Relaxed structures from a DFT study of WF6 adsorbed on hydroxylated rutile SnO2(110), with 4.7 terminal OH and 4.7 bridging OH per nm²

They can include metastable forms and reference structures, such as a clean host or a free molecule. Learned potentials proposed many of the starting structures, and made any amorphous part.

A slab (F6H24O108Sn48W), relaxed in r2SCAN+rVV10 with the first 90 atoms held:
187
Lattice="11.7086 0 0 4.0184 10.9974 0 0 0 36" pbc="T T F"
H 0.828 0.143 5.003
H 3.453 1.976 5.006
H 6.062 3.806 5
H 8.692 5.643 5.003
H 11.317 7.475 5.007
H 13.927 9.304 5.001
O 2.922 1.295 5.444
O 5.537 3.125 5.444
O 8.164 4.962 5.444
O 10.786 6.794 5.445
O 13.402 8.622 5.445
O 4.319 10.459 5.444
H 6.565 1.755 5.693
H 9.187 3.588 5.692
H 11.807 5.422 5.694
H 2.718 7.256 5.695
H 5.341 9.089 5.694
H 7.963 10.921 5.693
O 7.095 1.01 6.107
O 9.716 2.843 6.107
O 12.337 4.676 6.109
O 3.249 6.51 6.108
O 5.871 8.343 6.108
O 8.492 10.176 6.108
O 9.669 0.12 7.24
O 12.29 1.953 7.241
O 3.202 3.786 7.242
O 5.824 5.619 7.24
O 8.445 7.452 7.241
O 11.066 9.284 7.242
Sn 2.659 1.777 7.392
Sn 5.279 3.61 7.392
Sn 7.901 5.443 7.391
Sn 10.522 7.275 7.392
Sn 13.143 9.109 7.392
Sn 4.056 10.942 7.392
Sn 8.5 1.793 7.465
Sn 11.122 3.626 7.466
Sn 2.034 5.459 7.466
Sn 4.655 7.292 7.465
Sn 7.277 9.125 7.465
Sn 9.898 10.958 7.466
O 4.719 1.633 7.638
O 7.339 3.466 7.635
O 9.961 5.299 7.638
O 12.582 7.132 7.638
O 3.494 8.965 7.635
O 6.116 10.798 7.637
O 7.262 0.776 8.745
O 9.883 2.609 8.745
O 12.504 4.442 8.746
O 3.417 6.274 8.745
O 6.038 8.107 8.745
O 8.659 9.94 8.746
O 11.658 0.071 9.449
O 2.571 1.904 9.449
O 5.192 3.738 9.449
O 7.813 5.571 9.449
O 10.434 7.403 9.45
O 13.056 9.236 9.45
Sn 1.314 0.911 10.747
O 5.114 1.058 10.712
Sn 3.936 2.744 10.747
O 7.735 2.891 10.712
Sn 6.556 4.577 10.747
O 10.356 4.724 10.713
Sn 9.178 6.41 10.747
O 12.977 6.557 10.713
Sn 11.799 8.243 10.747
O 3.89 8.39 10.713
Sn 14.42 10.076 10.748
O 6.511 10.223 10.714
Sn 7.173 0.904 10.802
Sn 9.794 2.737 10.802
Sn 12.415 4.57 10.802
Sn 3.328 6.403 10.802
Sn 5.949 8.236 10.802
Sn 8.57 10.069 10.803
O 9.226 0.759 10.857
O 11.847 2.592 10.857
O 2.76 4.425 10.857
O 5.381 6.258 10.858
O 8.002 8.091 10.858
O 10.623 9.924 10.857
O 2.657 1.782 12.054
O 5.278 3.615 12.054
O 7.899 5.448 12.054
O 10.52 7.28 12.055
O 13.141 9.114 12.055
O 4.054 10.947 12.054
O 7.128 0.972 12.846
O 9.744 2.802 12.845
O 12.371 4.639 12.846
O 3.282 6.472 12.848
O 8.522 10.132 12.846
O 5.904 8.302 12.852
O 3.178 3.833 14.049
O 5.797 5.662 14.044
Sn 5.848 0.01 14.149
Sn 11.695 0.014 14.105
O 9.645 0.161 14.051
Sn 2.609 1.85 14.095
O 12.261 1.994 14.055
Sn 5.233 3.682 14.1
Sn 11.085 3.676 14.143
Sn 7.85 5.514 14.102
Sn 10.473 7.347 14.098
O 8.416 7.493 14.06
Sn 13.099 9.18 14.109
O 11.047 9.324 14.061
O 4.669 1.698 14.183
Sn 8.469 1.843 14.158
O 7.29 3.528 14.181
O 9.908 5.362 14.182
Sn 13.716 5.514 14.152
O 12.535 7.195 14.189
Sn 4.623 7.34 14.152
O 3.446 9.025 14.189
Sn 7.238 9.175 14.165
O 6.062 10.86 14.177
O 7.217 0.844 15.444
O 12.442 4.536 15.436
O 8.611 10.014 15.436
O 9.833 2.693 15.45
O 3.36 6.375 15.465
O 5.958 8.184 15.469
O 2.522 1.974 16.141
O 11.614 0.097 16.169
O 5.15 3.821 16.154
O 7.761 5.63 16.16
O 10.413 7.436 16.153
O 13.049 9.276 16.177
O 5.075 1.121 17.233
O 6.465 10.284 17.196
O 7.684 2.944 17.256
O 10.32 4.784 17.286
O 12.957 6.624 17.34
Sn 1.293 0.95 17.424
Sn 3.915 2.777 17.418
Sn 9.148 6.448 17.435
Sn 11.76 8.29 17.428
Sn 7.131 0.962 17.503
Sn 9.744 2.805 17.514
Sn 6.53 4.614 17.45
Sn 12.368 4.62 17.473
Sn 3.294 6.436 17.531
Sn 5.922 8.309 17.531
O 3.825 8.411 17.473
Sn 8.517 10.144 17.492
Sn 14.393 10.12 17.486
O 9.212 0.805 17.635
O 11.825 2.623 17.639
O 2.736 4.443 17.574
O 8 8.124 17.597
O 10.58 9.959 17.604
O 5.353 6.296 17.705
O 2.698 1.737 18.775
O 5.303 3.565 18.79
O 7.938 5.402 18.795
O 10.537 7.263 18.794
O 13.031 9.219 18.773
O 4.098 10.932 18.806
H 3.237 0.988 19.187
H 5.828 2.822 19.213
H 8.468 4.656 19.216
H 11.053 6.571 19.276
H 4.618 10.222 19.269
O 6.869 1.444 19.446
O 12.235 5.105 19.432
O 5.921 8.925 19.437
O 8.244 10.633 19.428
O 9.469 3.283 19.454
H 13.708 5.809 19.636
O 2.881 6.295 19.613
H 13.226 8.802 19.638
H 7.633 9.978 19.809
H 6.363 0.761 19.908
H 8.936 2.605 19.894
H 11.942 4.395 20.017
H 5.612 8.245 20.051
F 3.433 8.712 20.557
F 4.854 6.856 20.897
F 13.011 7.673 20.959
W 3.08 7.092 21.495
F 2.052 5.58 21.81
F 14.38 8.306 22.821
F 3.953 6.349 22.957

A slab (F6H24O108Sn48W), relaxed in r2SCAN+rVV10 with the first 90 atoms held:
187
Lattice="11.7086 0 0 4.0184 10.9974 0 0 0 36" pbc="T T F"
H 0.828 0.143 5.003
H 3.453 1.976 5.006
H 6.062 3.806 5
H 8.692 5.643 5.003
H 11.317 7.475 5.007
H 13.927 9.304 5.001
O 2.922 1.295 5.444
O 5.537 3.125 5.444
O 8.164 4.962 5.444
O 10.786 6.794 5.445
O 13.402 8.622 5.445
O 4.319 10.459 5.444
H 6.565 1.755 5.693
H 9.187 3.588 5.692
H 11.807 5.422 5.694
H 2.718 7.256 5.695
H 5.341 9.089 5.694
H 7.963 10.921 5.693
O 7.095 1.01 6.107
O 9.716 2.843 6.107
O 12.337 4.676 6.109
O 3.249 6.51 6.108
O 5.871 8.343 6.108
O 8.492 10.176 6.108
O 9.669 0.12 7.24
O 12.29 1.953 7.241
O 3.202 3.786 7.242
O 5.824 5.619 7.24
O 8.445 7.452 7.241
O 11.066 9.284 7.242
Sn 2.659 1.777 7.392
Sn 5.279 3.61 7.392
Sn 7.901 5.443 7.391
Sn 10.522 7.275 7.392
Sn 13.143 9.109 7.392
Sn 4.056 10.942 7.392
Sn 8.5 1.793 7.465
Sn 11.122 3.626 7.466
Sn 2.034 5.459 7.466
Sn 4.655 7.292 7.465
Sn 7.277 9.125 7.465
Sn 9.898 10.958 7.466
O 4.719 1.633 7.638
O 7.339 3.466 7.635
O 9.961 5.299 7.638
O 12.582 7.132 7.638
O 3.494 8.965 7.635
O 6.116 10.798 7.637
O 7.262 0.776 8.745
O 9.883 2.609 8.745
O 12.504 4.442 8.746
O 3.417 6.274 8.745
O 6.038 8.107 8.745
O 8.659 9.94 8.746
O 11.658 0.071 9.449
O 2.571 1.904 9.449
O 5.192 3.738 9.449
O 7.813 5.571 9.449
O 10.434 7.403 9.45
O 13.056 9.236 9.45
Sn 1.314 0.911 10.747
O 5.114 1.058 10.712
Sn 3.936 2.744 10.747
O 7.735 2.891 10.712
Sn 6.556 4.577 10.747
O 10.356 4.724 10.713
Sn 9.178 6.41 10.747
O 12.977 6.557 10.713
Sn 11.799 8.243 10.747
O 3.89 8.39 10.713
Sn 14.42 10.076 10.748
O 6.511 10.223 10.714
Sn 7.173 0.904 10.802
Sn 9.794 2.737 10.802
Sn 12.415 4.57 10.802
Sn 3.328 6.403 10.802
Sn 5.949 8.236 10.802
Sn 8.57 10.069 10.803
O 9.226 0.759 10.857
O 11.847 2.592 10.857
O 2.76 4.425 10.857
O 5.381 6.258 10.858
O 8.002 8.091 10.858
O 10.623 9.924 10.857
O 2.657 1.782 12.054
O 5.278 3.615 12.054
O 7.899 5.448 12.054
O 10.52 7.28 12.055
O 13.141 9.114 12.055
O 4.054 10.947 12.054
O 7.126 0.975 12.847
O 12.366 4.634 12.847
O 3.282 6.471 12.846
O 5.898 8.301 12.845
O 8.524 10.139 12.845
O 9.748 2.805 12.851
O 9.642 0.163 14.044
O 11.04 9.331 14.047
Sn 11.694 0.015 14.101
Sn 2.608 1.85 14.098
O 12.26 1.995 14.057
Sn 5.233 3.682 14.106
O 3.182 3.826 14.056
Sn 7.851 5.513 14.102
O 5.799 5.659 14.053
Sn 10.472 7.349 14.097
O 8.416 7.493 14.052
Sn 7.239 9.175 14.144
Sn 13.095 9.181 14.101
Sn 5.85 0.015 14.151
O 4.669 1.696 14.187
Sn 8.469 1.842 14.153
O 7.289 3.527 14.193
Sn 11.083 3.677 14.166
O 9.908 5.362 14.179
Sn 13.71 5.509 14.15
O 12.531 7.197 14.184
Sn 4.622 7.342 14.158
O 3.444 9.027 14.182
O 6.063 10.861 14.183
O 12.458 4.513 15.442
O 3.37 6.343 15.447
O 8.598 10.028 15.437
O 7.204 0.873 15.46
O 9.805 2.688 15.468
O 5.987 8.19 15.451
O 10.384 7.472 16.145
O 11.606 0.132 16.158
O 2.543 1.949 16.155
O 5.173 3.782 16.174
O 7.771 5.608 16.164
O 13.011 9.316 16.154
O 10.308 4.785 17.206
O 12.937 6.616 17.24
O 5.083 1.121 17.31
O 3.838 8.446 17.258
O 6.473 10.283 17.28
Sn 1.283 0.952 17.432
Sn 3.901 2.787 17.435
O 7.669 2.919 17.449
Sn 9.157 6.45 17.431
Sn 11.776 8.277 17.424
Sn 14.39 10.116 17.449
Sn 7.136 0.941 17.522
Sn 9.76 2.812 17.533
Sn 6.528 4.629 17.463
Sn 12.364 4.642 17.499
Sn 3.283 6.466 17.507
Sn 5.897 8.306 17.513
Sn 8.523 10.12 17.477
O 11.839 2.625 17.611
O 2.727 4.458 17.627
O 5.363 6.305 17.635
O 7.979 8.123 17.646
O 10.596 9.943 17.585
O 9.196 0.8 17.678
O 2.68 1.752 18.796
O 5.205 3.704 18.791
O 7.935 5.426 18.803
O 10.56 7.235 18.78
O 13.165 9.069 18.788
O 4.091 10.906 18.793
H 3.194 1.034 19.248
H 11.099 6.487 19.193
H 13.689 8.331 19.219
H 4.619 10.162 19.216
H 8.452 4.713 19.269
O 9.723 3.427 19.445
O 12.087 5.13 19.433
O 3.027 6.95 19.45
O 8.353 10.615 19.437
H 5.63 3.235 19.533
O 5.629 8.785 19.455
H 5.818 0.417 19.635
O 6.652 0.956 19.554
H 11.47 4.481 19.815
H 2.522 6.267 19.913
H 5.095 8.108 19.896
H 8.005 9.907 19.994
H 9.528 2.714 20.069
F 8.852 1.087 20.625
F 7.084 3.133 20.66
W 7.224 1.432 21.528
F 5.362 1.652 21.481
F 11.198 10.577 21.554
F 8.449 2.469 22.469
F 6.772 1.131 23.298

A slab (F6H24O108Sn48W), relaxed in r2SCAN+rVV10 with the first 90 atoms held:
187
Lattice="11.7086 0 0 4.0184 10.9974 0 0 0 36" pbc="T T F"
H 0.828 0.143 5.003
H 3.453 1.976 5.006
H 6.062 3.806 5
H 8.692 5.643 5.003
H 11.317 7.475 5.007
H 13.927 9.304 5.001
O 2.922 1.295 5.444
O 5.537 3.125 5.444
O 8.164 4.962 5.444
O 10.786 6.794 5.445
O 13.402 8.622 5.445
O 4.319 10.459 5.444
H 6.565 1.755 5.693
H 9.187 3.588 5.692
H 11.807 5.422 5.694
H 2.718 7.256 5.695
H 5.341 9.089 5.694
H 7.963 10.921 5.693
O 7.095 1.01 6.107
O 9.716 2.843 6.107
O 12.337 4.676 6.109
O 3.249 6.51 6.108
O 5.871 8.343 6.108
O 8.492 10.176 6.108
O 9.669 0.12 7.24
O 12.29 1.953 7.241
O 3.202 3.786 7.242
O 5.824 5.619 7.24
O 8.445 7.452 7.241
O 11.066 9.284 7.242
Sn 2.659 1.777 7.392
Sn 5.279 3.61 7.392
Sn 7.901 5.443 7.391
Sn 10.522 7.275 7.392
Sn 13.143 9.109 7.392
Sn 4.056 10.942 7.392
Sn 8.5 1.793 7.465
Sn 11.122 3.626 7.466
Sn 2.034 5.459 7.466
Sn 4.655 7.292 7.465
Sn 7.277 9.125 7.465
Sn 9.898 10.958 7.466
O 4.719 1.633 7.638
O 7.339 3.466 7.635
O 9.961 5.299 7.638
O 12.582 7.132 7.638
O 3.494 8.965 7.635
O 6.116 10.798 7.637
O 7.262 0.776 8.745
O 9.883 2.609 8.745
O 12.504 4.442 8.746
O 3.417 6.274 8.745
O 6.038 8.107 8.745
O 8.659 9.94 8.746
O 11.658 0.071 9.449
O 2.571 1.904 9.449
O 5.192 3.738 9.449
O 7.813 5.571 9.449
O 10.434 7.403 9.45
O 13.056 9.236 9.45
Sn 1.314 0.911 10.747
O 5.114 1.058 10.712
Sn 3.936 2.744 10.747
O 7.735 2.891 10.712
Sn 6.556 4.577 10.747
O 10.356 4.724 10.713
Sn 9.178 6.41 10.747
O 12.977 6.557 10.713
Sn 11.799 8.243 10.747
O 3.89 8.39 10.713
Sn 14.42 10.076 10.748
O 6.511 10.223 10.714
Sn 7.173 0.904 10.802
Sn 9.794 2.737 10.802
Sn 12.415 4.57 10.802
Sn 3.328 6.403 10.802
Sn 5.949 8.236 10.802
Sn 8.57 10.069 10.803
O 9.226 0.759 10.857
O 11.847 2.592 10.857
O 2.76 4.425 10.857
O 5.381 6.258 10.858
O 8.002 8.091 10.858
O 10.623 9.924 10.857
O 2.657 1.782 12.054
O 5.278 3.615 12.054
O 7.899 5.448 12.054
O 10.52 7.28 12.055
O 13.141 9.114 12.055
O 4.054 10.947 12.054
O 7.126 0.974 12.848
O 9.742 2.804 12.847
O 12.366 4.641 12.845
O 3.279 6.476 12.846
O 5.902 8.307 12.85
O 8.521 10.136 12.848
O 9.643 0.163 14.049
O 12.261 1.996 14.049
O 3.176 3.834 14.044
O 5.796 5.663 14.043
Sn 11.696 0.017 14.102
Sn 2.608 1.853 14.098
Sn 5.23 3.684 14.101
Sn 11.084 3.677 14.147
Sn 7.849 5.516 14.1
Sn 13.711 5.514 14.148
Sn 4.623 7.343 14.15
Sn 10.47 7.351 14.098
O 8.415 7.496 14.053
Sn 13.095 9.183 14.105
O 11.044 9.327 14.054
Sn 5.846 0.013 14.152
O 4.667 1.699 14.186
Sn 8.467 1.845 14.161
O 7.288 3.53 14.185
O 9.908 5.364 14.186
O 12.531 7.197 14.19
O 3.443 9.028 14.195
Sn 7.24 9.179 14.163
O 6.063 10.864 14.181
O 12.446 4.527 15.438
O 8.615 10.012 15.446
O 7.215 0.845 15.45
O 9.834 2.688 15.456
O 3.359 6.368 15.453
O 5.963 8.191 15.461
O 2.518 1.981 16.148
O 11.612 0.12 16.163
O 5.143 3.817 16.155
O 7.762 5.637 16.156
O 10.398 7.458 16.154
O 13.029 9.296 16.173
O 5.07 1.119 17.247
O 7.683 2.949 17.25
O 6.464 10.289 17.207
O 10.316 4.787 17.278
O 12.945 6.626 17.288
Sn 1.289 0.956 17.432
Sn 3.909 2.783 17.431
Sn 6.527 4.621 17.444
Sn 9.144 6.454 17.435
Sn 11.763 8.292 17.431
O 3.823 8.423 17.413
Sn 7.124 0.975 17.51
Sn 9.741 2.809 17.52
Sn 12.366 4.628 17.48
Sn 3.29 6.444 17.512
Sn 5.911 8.315 17.522
Sn 8.519 10.143 17.503
Sn 14.392 10.129 17.462
O 2.732 4.452 17.605
O 5.35 6.303 17.648
O 7.986 8.129 17.626
O 10.597 9.963 17.645
O 9.203 0.8 17.654
O 11.823 2.632 17.657
O 2.692 1.74 18.783
O 5.302 3.58 18.787
O 7.932 5.409 18.789
O 10.54 7.259 18.791
O 13.119 9.13 18.816
O 4.093 10.919 18.799
H 3.228 0.995 19.201
H 5.825 2.846 19.226
H 8.458 4.662 19.214
H 11.053 6.532 19.238
H 4.639 10.193 19.231
O 12.191 5.189 19.42
H 13.585 8.467 19.365
O 5.801 8.939 19.433
O 8.241 10.628 19.439
O 6.873 1.468 19.451
O 9.452 3.288 19.455
O 2.774 6.605 19.546
H 13.641 6.073 19.602
H 7.642 9.974 19.837
H 6.378 0.785 19.926
H 8.908 2.613 19.888
H 11.968 4.491 20.048
H 5.483 8.254 20.036
F 5.106 6.403 20.433
F 3.091 4.604 20.993
F 3.699 8.176 21.232
W 3.584 6.318 21.542
F 13.438 6.454 21.75
F 4.801 5.277 22.481
F 3.465 6.969 23.271

A slab (F6H24O108Sn48W), relaxed in r2SCAN+rVV10 with the first 90 atoms held:
187
Lattice="11.7086 0 0 4.0184 10.9974 0 0 0 36" pbc="T T F"
H 0.828 0.143 5.003
H 3.453 1.976 5.006
H 6.062 3.806 5
H 8.692 5.643 5.003
H 11.317 7.475 5.007
H 13.927 9.304 5.001
O 2.922 1.295 5.444
O 5.537 3.125 5.444
O 8.164 4.962 5.444
O 10.786 6.794 5.445
O 13.402 8.622 5.445
O 4.319 10.459 5.444
H 6.565 1.755 5.693
H 9.187 3.588 5.692
H 11.807 5.422 5.694
H 2.718 7.256 5.695
H 5.341 9.089 5.694
H 7.963 10.921 5.693
O 7.095 1.01 6.107
O 9.716 2.843 6.107
O 12.337 4.676 6.109
O 3.249 6.51 6.108
O 5.871 8.343 6.108
O 8.492 10.176 6.108
O 9.669 0.12 7.24
O 12.29 1.953 7.241
O 3.202 3.786 7.242
O 5.824 5.619 7.24
O 8.445 7.452 7.241
O 11.066 9.284 7.242
Sn 2.659 1.777 7.392
Sn 5.279 3.61 7.392
Sn 7.901 5.443 7.391
Sn 10.522 7.275 7.392
Sn 13.143 9.109 7.392
Sn 4.056 10.942 7.392
Sn 8.5 1.793 7.465
Sn 11.122 3.626 7.466
Sn 2.034 5.459 7.466
Sn 4.655 7.292 7.465
Sn 7.277 9.125 7.465
Sn 9.898 10.958 7.466
O 4.719 1.633 7.638
O 7.339 3.466 7.635
O 9.961 5.299 7.638
O 12.582 7.132 7.638
O 3.494 8.965 7.635
O 6.116 10.798 7.637
O 7.262 0.776 8.745
O 9.883 2.609 8.745
O 12.504 4.442 8.746
O 3.417 6.274 8.745
O 6.038 8.107 8.745
O 8.659 9.94 8.746
O 11.658 0.071 9.449
O 2.571 1.904 9.449
O 5.192 3.738 9.449
O 7.813 5.571 9.449
O 10.434 7.403 9.45
O 13.056 9.236 9.45
Sn 1.314 0.911 10.747
O 5.114 1.058 10.712
Sn 3.936 2.744 10.747
O 7.735 2.891 10.712
Sn 6.556 4.577 10.747
O 10.356 4.724 10.713
Sn 9.178 6.41 10.747
O 12.977 6.557 10.713
Sn 11.799 8.243 10.747
O 3.89 8.39 10.713
Sn 14.42 10.076 10.748
O 6.511 10.223 10.714
Sn 7.173 0.904 10.802
Sn 9.794 2.737 10.802
Sn 12.415 4.57 10.802
Sn 3.328 6.403 10.802
Sn 5.949 8.236 10.802
Sn 8.57 10.069 10.803
O 9.226 0.759 10.857
O 11.847 2.592 10.857
O 2.76 4.425 10.857
O 5.381 6.258 10.858
O 8.002 8.091 10.858
O 10.623 9.924 10.857
O 2.657 1.782 12.054
O 5.278 3.615 12.054
O 7.899 5.448 12.054
O 10.52 7.28 12.055
O 13.141 9.114 12.055
O 4.054 10.947 12.054
O 7.122 0.976 12.848
O 9.744 2.809 12.848
O 12.364 4.642 12.848
O 3.277 6.475 12.847
O 5.899 8.308 12.848
O 8.52 10.141 12.849
O 9.642 0.165 14.044
O 12.263 1.998 14.044
O 3.175 3.83 14.044
O 5.796 5.664 14.045
O 8.418 7.496 14.045
O 11.038 9.329 14.044
Sn 11.695 0.02 14.1
Sn 2.607 1.852 14.101
Sn 5.228 3.685 14.1
Sn 7.849 5.518 14.1
Sn 10.47 7.351 14.1
Sn 13.091 9.184 14.1
Sn 5.844 0.013 14.156
O 4.666 1.698 14.19
Sn 8.465 1.846 14.153
O 7.287 3.532 14.19
Sn 11.087 3.679 14.155
O 9.909 5.364 14.19
Sn 13.708 5.511 14.153
O 12.53 7.197 14.191
Sn 4.621 7.345 14.155
O 3.442 9.03 14.189
Sn 7.242 9.177 14.154
O 6.064 10.863 14.191
O 7.21 0.851 15.452
O 9.831 2.683 15.45
O 12.453 4.517 15.453
O 3.365 6.347 15.45
O 5.986 8.185 15.453
O 8.606 10.015 15.454
O 11.609 0.146 16.156
O 2.519 1.978 16.158
O 5.139 3.81 16.157
O 7.762 5.645 16.156
O 10.382 7.479 16.157
O 13.002 9.311 16.156
O 5.062 1.119 17.263
O 7.684 2.953 17.264
O 10.305 4.786 17.26
O 12.928 6.619 17.271
O 3.833 8.45 17.251
O 6.462 10.284 17.279
Sn 1.28 0.96 17.439
Sn 3.902 2.792 17.438
Sn 6.523 4.625 17.435
Sn 9.145 6.46 17.435
Sn 11.766 8.291 17.437
Sn 14.386 10.125 17.434
Sn 7.122 0.976 17.51
Sn 9.744 2.808 17.506
Sn 12.364 4.642 17.511
Sn 3.279 6.473 17.506
Sn 5.895 8.308 17.51
Sn 8.522 10.139 17.512
O 9.2 0.801 17.66
O 11.821 2.633 17.66
O 2.733 4.467 17.666
O 5.355 6.298 17.652
O 7.972 8.132 17.667
O 10.598 9.964 17.659
O 2.686 1.743 18.797
O 5.31 3.575 18.795
O 7.938 5.399 18.791
O 10.552 7.239 18.794
O 13.171 9.077 18.794
O 4.082 10.906 18.793
H 3.213 0.999 19.214
H 5.841 2.827 19.206
H 8.474 4.648 19.196
H 11.083 6.489 19.204
H 13.701 8.333 19.209
H 4.611 10.156 19.204
O 6.858 1.457 19.457
O 9.488 3.3 19.452
O 12.093 5.121 19.459
O 3.039 6.975 19.455
O 5.578 8.758 19.459
O 8.285 10.636 19.46
H 4.961 8.104 19.825
H 6.316 0.78 19.889
H 8.967 2.623 19.908
H 11.552 4.444 19.892
H 2.547 6.287 19.924
H 7.829 9.93 19.937
F 8.148 7.723 20.755
F 6.018 6.158 20.897
F 8.355 5.299 21.681
W 7.301 6.756 22.069
F 6.254 8.215 22.463
F 8.557 7.337 23.281
F 6.489 5.805 23.418
